Relaxed point defects in VFeAs2 (P21/m)

Each is one defect in a periodic cell, named by the atoms that it adds and removes. Nearby atoms may have rearranged, and its site needn't be the most stable one. Unless it was free, the lattice is the bulk crystal's, which may come from another functional.

One interstitial H atom (As32Fe16HV16, net moment 0.1 μB), relaxed in r2SCAN with the lattice free:
65
Lattice="11.3223 0 -0.0068 16.9835 6.831 -0.0102 5.5477 0 12.5947" pbc="T T T"
As 7.353 2.556 0.491
As 13.014 2.564 0.488
As 18.687 5.975 0.483
As 24.337 5.975 0.49
V 5.667 0.852 1.276
V 11.339 0.851 1.27
V 11.329 4.267 1.273
V 17 4.268 1.267
Fe 14.164 0.854 1.832
Fe 19.825 4.266 1.829
Fe 8.494 0.85 1.856
Fe 14.156 4.269 1.853
As 10.086 2.555 2.676
As 15.747 2.564 2.672
As 21.412 5.975 2.68
As 27.08 5.975 2.669
As 6.814 0.825 3.614
As 12.504 0.862 3.607
As 12.475 4.294 3.61
As 18.165 4.258 3.604
Fe 8.408 2.511 4.43
Fe 14.069 2.609 4.426
Fe 19.748 5.975 4.436
Fe 25.421 5.975 4.426
V 16.915 2.546 5.008
V 11.254 2.574 5.011
V 28.253 5.975 5.004
V 22.554 5.975 5.076
As 9.586 0.851 5.791
As 15.185 0.896 5.76
As 20.846 4.224 5.757
As 15.247 4.269 5.788
As 18.605 2.53 6.788
As 12.944 2.59 6.792
As 18.627 5.975 6.787
H 22.032 5.975 6.778
As 24.4 5.975 6.776
V 5.6 0.769 7.547
V 22.584 4.35 7.537
V 11.285 0.859 7.568
V 16.946 4.261 7.564
Fe 14.103 0.868 8.116
Fe 25.457 4.242 8.149
Fe 19.764 4.252 8.112
Fe 8.473 0.877 8.159
As 15.708 2.538 8.97
As 21.369 2.582 8.966
As 21.304 5.975 9.019
As 27.031 5.975 8.97
As 6.786 0.846 9.902
As 12.45 0.849 9.903
As 18.111 4.27 9.9
As 23.77 4.274 9.891
Fe 14.032 2.559 10.74
Fe 19.693 2.56 10.737
Fe 25.356 5.975 10.728
Fe 19.669 5.975 10.791
V 16.859 2.554 11.303
V 22.521 2.566 11.299
V 22.518 5.975 11.314
V 28.182 5.975 11.306
As 9.516 0.853 12.091
As 15.173 0.854 12.102
As 20.834 4.265 12.099
As 26.499 4.267 12.081
